Relaxed structures from a DFT study of CH3NH2 adsorbed on Si-terminated tetragonal WSi2(112)

They can include metastable forms and reference structures, such as a clean host or a free molecule. Learned potentials proposed many of the starting structures, and made any amorphous part.

A slab (CH5NSi60W24), relaxed in rev-vdW-DF2 with the first 48 atoms held:
91
Lattice="12.8777 0 0 -3.2607 9.6582 0 0 0 25" pbc="T T F"
Si 3.079 3.092 6
Si 9.518 3.092 6
Si -0.154 6.311 6
Si 6.285 6.311 6
Si 3.051 9.531 6
Si 9.49 9.531 6
Si 5.51 2.3 6.67
Si 11.949 2.3 6.67
Si 2.276 5.519 6.67
Si 8.715 5.519 6.67
Si -0.957 8.739 6.67
Si 5.482 8.739 6.67
W 1.479 1.485 7.322
W 7.918 1.485 7.322
W 4.685 4.705 7.322
W 11.124 4.705 7.322
W 1.451 7.924 7.322
W 7.89 7.924 7.322
Si 3.887 0.671 7.973
Si 10.326 0.671 7.973
Si 0.654 3.89 7.973
Si 7.093 3.89 7.973
Si 3.86 7.109 7.973
Si 10.299 7.109 7.973
Si 3.085 3.098 8.643
Si 9.524 3.098 8.643
Si -0.148 6.317 8.643
Si 6.29 6.317 8.643
Si 3.057 9.537 8.643
Si 9.496 9.537 8.643
W 5.493 2.283 9.294
W 11.932 2.283 9.294
W 2.26 5.503 9.294
W 8.699 5.503 9.294
W -0.973 8.722 9.294
W 5.465 8.722 9.294
Si 1.462 1.468 9.946
Si 7.901 1.468 9.946
Si 4.668 4.688 9.946
Si 11.107 4.688 9.946
Si 1.435 7.907 9.946
Si 7.874 7.907 9.946
Si 3.893 0.676 10.616
Si 10.332 0.676 10.616
Si 0.66 3.896 10.616
Si 7.099 3.896 10.616
Si 3.866 7.115 10.616
Si 10.304 7.115 10.616
W 3.077 3.091 11.278
W 9.518 3.086 11.267
W -0.156 6.31 11.27
W 6.28 6.311 11.27
W 3.053 9.53 11.285
W 9.486 9.528 11.271
Si 5.501 2.308 11.839
Si 11.941 2.298 11.882
Si 2.271 5.516 11.885
Si 8.717 5.521 11.879
Si -0.97 8.735 11.88
Si 5.479 8.731 11.885
Si 7.918 1.462 12.739
Si 1.458 1.454 12.764
Si 4.667 4.678 12.768
Si 11.105 4.672 12.77
Si 1.433 7.892 12.755
Si 7.875 7.892 12.761
W 3.911 0.701 13.175
W 10.352 0.702 13.181
W 0.684 3.923 13.18
W 7.123 3.917 13.177
W 3.89 7.14 13.187
W 10.327 7.14 13.186
Si 3.086 3.051 13.888
Si 9.523 3.054 13.884
Si -0.146 6.273 13.884
Si 6.292 6.265 13.883
Si 3.048 9.488 13.89
Si 9.496 9.495 13.886
Si -0.75 2.23 14.393
Si 5.719 2.193 14.351
Si 8.878 5.449 14.381
Si 2.447 5.452 14.401
Si -0.756 8.663 14.382
Si 5.678 8.653 14.398
N 5.511 2.141 16.334
H 4.685 1.553 16.513
H 4.484 3.969 16.576
H 6.328 1.637 16.703
H 6.258 4.076 16.707
C 5.379 3.477 16.979
H 5.302 3.377 18.069

A slab (CH5NSi60W24), relaxed in rev-vdW-DF2 with the first 48 atoms held:
91
Lattice="12.8777 0 0 -3.2607 9.6582 0 0 0 25" pbc="T T F"
Si 3.079 3.092 6
Si 9.518 3.092 6
Si -0.154 6.311 6
Si 6.285 6.311 6
Si 3.051 9.531 6
Si 9.49 9.531 6
Si 5.51 2.3 6.67
Si 11.949 2.3 6.67
Si 2.276 5.519 6.67
Si 8.715 5.519 6.67
Si -0.957 8.739 6.67
Si 5.482 8.739 6.67
W 1.479 1.485 7.322
W 7.918 1.485 7.322
W 4.685 4.705 7.322
W 11.124 4.705 7.322
W 1.451 7.924 7.322
W 7.89 7.924 7.322
Si 3.887 0.671 7.973
Si 10.326 0.671 7.973
Si 0.654 3.89 7.973
Si 7.093 3.89 7.973
Si 3.86 7.109 7.973
Si 10.299 7.109 7.973
Si 3.085 3.098 8.643
Si 9.524 3.098 8.643
Si -0.148 6.317 8.643
Si 6.29 6.317 8.643
Si 3.057 9.537 8.643
Si 9.496 9.537 8.643
W 5.493 2.283 9.294
W 11.932 2.283 9.294
W 2.26 5.503 9.294
W 8.699 5.503 9.294
W -0.973 8.722 9.294
W 5.465 8.722 9.294
Si 1.462 1.468 9.946
Si 7.901 1.468 9.946
Si 4.668 4.688 9.946
Si 11.107 4.688 9.946
Si 1.435 7.907 9.946
Si 7.874 7.907 9.946
Si 3.893 0.676 10.616
Si 10.332 0.676 10.616
Si 0.66 3.896 10.616
Si 7.099 3.896 10.616
Si 3.866 7.115 10.616
Si 10.304 7.115 10.616
W 3.077 3.091 11.278
W 9.518 3.086 11.267
W -0.156 6.309 11.27
W 6.28 6.311 11.27
W 3.053 9.53 11.286
W 9.486 9.528 11.271
Si 5.5 2.308 11.839
Si 11.942 2.298 11.882
Si 2.271 5.517 11.884
Si 8.717 5.521 11.879
Si -0.97 8.735 11.879
Si 5.479 8.731 11.886
Si 7.921 1.461 12.736
Si 1.458 1.452 12.764
Si 4.668 4.676 12.765
Si 11.106 4.672 12.769
Si 1.434 7.891 12.754
Si 7.875 7.891 12.76
W 3.911 0.702 13.175
W 10.352 0.703 13.181
W 0.685 3.923 13.18
W 7.122 3.917 13.177
W 3.89 7.14 13.188
W 10.327 7.141 13.185
Si 3.084 3.046 13.891
Si 9.523 3.054 13.883
Si -0.145 6.27 13.884
Si 6.29 6.26 13.885
Si 3.048 9.485 13.89
Si 9.496 9.493 13.886
Si 5.732 2.18 14.347
Si -0.745 2.227 14.392
Si 2.471 5.434 14.4
Si 8.88 5.448 14.38
Si 5.69 8.645 14.397
Si -0.746 8.654 14.38
N 5.515 2.153 16.321
H 4.909 1.35 16.541
H 4.987 3.003 16.563
H 7.327 1.173 16.782
H 7.411 2.956 16.762
C 6.802 2.095 17.067
H 6.627 2.114 18.151

A slab (CH5NSi60W24), relaxed in rev-vdW-DF2 with the first 48 atoms held:
91
Lattice="12.8777 0 0 -3.2607 9.6582 0 0 0 25" pbc="T T F"
Si 3.079 3.092 6
Si 9.518 3.092 6
Si -0.154 6.311 6
Si 6.285 6.311 6
Si 3.051 9.531 6
Si 9.49 9.531 6
Si 5.51 2.3 6.67
Si 11.949 2.3 6.67
Si 2.276 5.519 6.67
Si 8.715 5.519 6.67
Si -0.957 8.739 6.67
Si 5.482 8.739 6.67
W 1.479 1.485 7.322
W 7.918 1.485 7.322
W 4.685 4.705 7.322
W 11.124 4.705 7.322
W 1.451 7.924 7.322
W 7.89 7.924 7.322
Si 3.887 0.671 7.973
Si 10.326 0.671 7.973
Si 0.654 3.89 7.973
Si 7.093 3.89 7.973
Si 3.86 7.109 7.973
Si 10.299 7.109 7.973
Si 3.085 3.098 8.643
Si 9.524 3.098 8.643
Si -0.148 6.317 8.643
Si 6.29 6.317 8.643
Si 3.057 9.537 8.643
Si 9.496 9.537 8.643
W 5.493 2.283 9.294
W 11.932 2.283 9.294
W 2.26 5.503 9.294
W 8.699 5.503 9.294
W -0.973 8.722 9.294
W 5.465 8.722 9.294
Si 1.462 1.468 9.946
Si 7.901 1.468 9.946
Si 4.668 4.688 9.946
Si 11.107 4.688 9.946
Si 1.435 7.907 9.946
Si 7.874 7.907 9.946
Si 3.893 0.676 10.616
Si 10.332 0.676 10.616
Si 0.66 3.896 10.616
Si 7.099 3.896 10.616
Si 3.866 7.115 10.616
Si 10.304 7.115 10.616
W 3.077 3.091 11.278
W 9.519 3.086 11.267
W -0.155 6.309 11.27
W 6.28 6.311 11.27
W 3.053 9.53 11.286
W 9.486 9.528 11.271
Si 5.5 2.309 11.839
Si 11.942 2.298 11.883
Si 2.271 5.517 11.885
Si 8.717 5.521 11.879
Si -0.97 8.735 11.88
Si 5.479 8.731 11.886
Si 7.921 1.461 12.736
Si 1.458 1.453 12.764
Si 4.668 4.675 12.766
Si 11.106 4.672 12.77
Si 1.434 7.891 12.754
Si 7.875 7.891 12.761
W 3.911 0.702 13.175
W 10.352 0.702 13.182
W 0.685 3.923 13.18
W 7.123 3.917 13.177
W 3.891 7.14 13.188
W 10.327 7.14 13.185
Si 3.085 3.046 13.891
Si 9.523 3.054 13.883
Si -0.145 6.27 13.885
Si 6.291 6.26 13.885
Si 3.048 9.483 13.89
Si 9.496 9.493 13.886
Si 5.733 2.179 14.347
Si -0.744 2.226 14.393
Si 2.471 5.434 14.4
Si 8.88 5.448 14.381
Si 5.689 8.644 14.398
Si -0.746 8.654 14.38
N 5.524 2.154 16.322
H 4.913 1.356 16.545
H 5.005 3.009 16.567
H 7.431 2.938 16.75
H 7.328 1.157 16.776
C 6.814 2.084 17.061
H 6.647 2.109 18.145

A slab (CH5NSi60W24), relaxed in rev-vdW-DF2 with the first 48 atoms held:
91
Lattice="12.8777 0 0 -3.2607 9.6582 0 0 0 25" pbc="T T F"
Si 3.079 3.092 6
Si 9.518 3.092 6
Si -0.154 6.311 6
Si 6.285 6.311 6
Si 3.051 9.531 6
Si 9.49 9.531 6
Si 5.51 2.3 6.67
Si 11.949 2.3 6.67
Si 2.276 5.519 6.67
Si 8.715 5.519 6.67
Si -0.957 8.739 6.67
Si 5.482 8.739 6.67
W 1.479 1.485 7.322
W 7.918 1.485 7.322
W 4.685 4.705 7.322
W 11.124 4.705 7.322
W 1.451 7.924 7.322
W 7.89 7.924 7.322
Si 3.887 0.671 7.973
Si 10.326 0.671 7.973
Si 0.654 3.89 7.973
Si 7.093 3.89 7.973
Si 3.86 7.109 7.973
Si 10.299 7.109 7.973
Si 3.085 3.098 8.643
Si 9.524 3.098 8.643
Si -0.148 6.317 8.643
Si 6.29 6.317 8.643
Si 3.057 9.537 8.643
Si 9.496 9.537 8.643
W 5.493 2.283 9.294
W 11.932 2.283 9.294
W 2.26 5.503 9.294
W 8.699 5.503 9.294
W -0.973 8.722 9.294
W 5.465 8.722 9.294
Si 1.462 1.468 9.946
Si 7.901 1.468 9.946
Si 4.668 4.688 9.946
Si 11.107 4.688 9.946
Si 1.435 7.907 9.946
Si 7.874 7.907 9.946
Si 3.893 0.676 10.616
Si 10.332 0.676 10.616
Si 0.66 3.896 10.616
Si 7.099 3.896 10.616
Si 3.866 7.115 10.616
Si 10.304 7.115 10.616
W 3.075 3.089 11.271
W 9.519 3.091 11.285
W -0.154 6.305 11.267
W 6.283 6.31 11.278
W 3.05 9.529 11.27
W 9.486 9.53 11.27
Si 8.707 5.527 11.839
Si 5.497 2.296 11.88
Si 11.945 2.292 11.885
Si 2.269 5.517 11.882
Si -0.955 8.741 11.879
Si 5.476 8.736 11.885
Si 11.124 4.681 12.738
Si 1.463 1.453 12.761
Si 7.9 1.453 12.755
Si 4.664 4.672 12.764
Si 1.433 7.891 12.769
Si 7.873 7.897 12.767
W 3.916 0.702 13.185
W 10.357 0.701 13.187
W 0.68 3.921 13.181
W 7.117 3.921 13.175
W 3.89 7.142 13.18
W 10.329 7.136 13.177
Si 9.515 3.048 13.89
Si 3.085 3.056 13.886
Si -0.149 6.272 13.884
Si 6.291 6.27 13.888
Si 3.059 9.492 13.884
Si 9.497 9.483 13.883
Si -0.733 2.213 14.398
Si 5.713 2.221 14.382
Si 2.458 5.448 14.393
Si 8.928 5.411 14.352
Si -0.792 8.667 14.38
Si 5.656 8.669 14.4
N 8.724 5.357 16.336
H 7.904 4.761 16.52
H 7.681 7.175 16.581
H 9.548 4.861 16.701
H 9.455 7.298 16.705
C 8.583 6.691 16.981
H 8.51 6.592 18.072

A slab (CH5NSi60W24), relaxed in rev-vdW-DF2 with the first 48 atoms held:
91
Lattice="12.8777 0 0 -3.2607 9.6582 0 0 0 25" pbc="T T F"
Si 3.079 3.092 6
Si 9.518 3.092 6
Si -0.154 6.311 6
Si 6.285 6.311 6
Si 3.051 9.531 6
Si 9.49 9.531 6
Si 5.51 2.3 6.67
Si 11.949 2.3 6.67
Si 2.276 5.519 6.67
Si 8.715 5.519 6.67
Si -0.957 8.739 6.67
Si 5.482 8.739 6.67
W 1.479 1.485 7.322
W 7.918 1.485 7.322
W 4.685 4.705 7.322
W 11.124 4.705 7.322
W 1.451 7.924 7.322
W 7.89 7.924 7.322
Si 3.887 0.671 7.973
Si 10.326 0.671 7.973
Si 0.654 3.89 7.973
Si 7.093 3.89 7.973
Si 3.86 7.109 7.973
Si 10.299 7.109 7.973
Si 3.085 3.098 8.643
Si 9.524 3.098 8.643
Si -0.148 6.317 8.643
Si 6.29 6.317 8.643
Si 3.057 9.537 8.643
Si 9.496 9.537 8.643
W 5.493 2.283 9.294
W 11.932 2.283 9.294
W 2.26 5.503 9.294
W 8.699 5.503 9.294
W -0.973 8.722 9.294
W 5.465 8.722 9.294
Si 1.462 1.468 9.946
Si 7.901 1.468 9.946
Si 4.668 4.688 9.946
Si 11.107 4.688 9.946
Si 1.435 7.907 9.946
Si 7.874 7.907 9.946
Si 3.893 0.676 10.616
Si 10.332 0.676 10.616
Si 0.66 3.896 10.616
Si 7.099 3.896 10.616
Si 3.866 7.115 10.616
Si 10.304 7.115 10.616
W 3.078 3.09 11.27
W 9.513 3.091 11.27
W -0.159 6.309 11.271
W 6.287 6.311 11.289
W 3.049 9.531 11.279
W 9.492 9.524 11.267
Si 5.47 8.748 11.84
Si 5.504 2.298 11.886
Si 11.95 2.301 11.877
Si 2.264 5.515 11.88
Si 8.712 5.511 11.886
Si -0.964 8.737 11.883
Si 7.896 7.901 12.729
Si 1.462 1.453 12.768
Si 7.901 1.454 12.768
Si 4.666 4.672 12.756
Si 11.109 4.671 12.758
Si 1.43 7.892 12.764
W 3.917 0.704 13.18
W 10.356 0.695 13.175
W 0.683 3.921 13.184
W 7.124 3.92 13.19
W 3.883 7.141 13.173
W 10.325 7.141 13.182
Si 9.524 3.037 13.885
Si 3.088 3.051 13.885
Si -0.149 6.274 13.887
Si 6.283 6.259 13.894
Si 3.055 9.483 13.892
Si 9.495 9.491 13.884
Si 5.72 8.599 14.347
Si 5.705 2.212 14.403
Si 12.116 2.224 14.377
Si 2.476 5.439 14.381
Si 8.933 5.417 14.396
Si -0.773 8.666 14.393
N 5.564 8.742 16.327
H 5.044 9.62 16.467
H 3.927 7.455 16.655
H 6.521 8.919 16.661
H 5.524 6.715 16.912
C 4.927 7.622 17.073
H 4.865 7.851 18.145
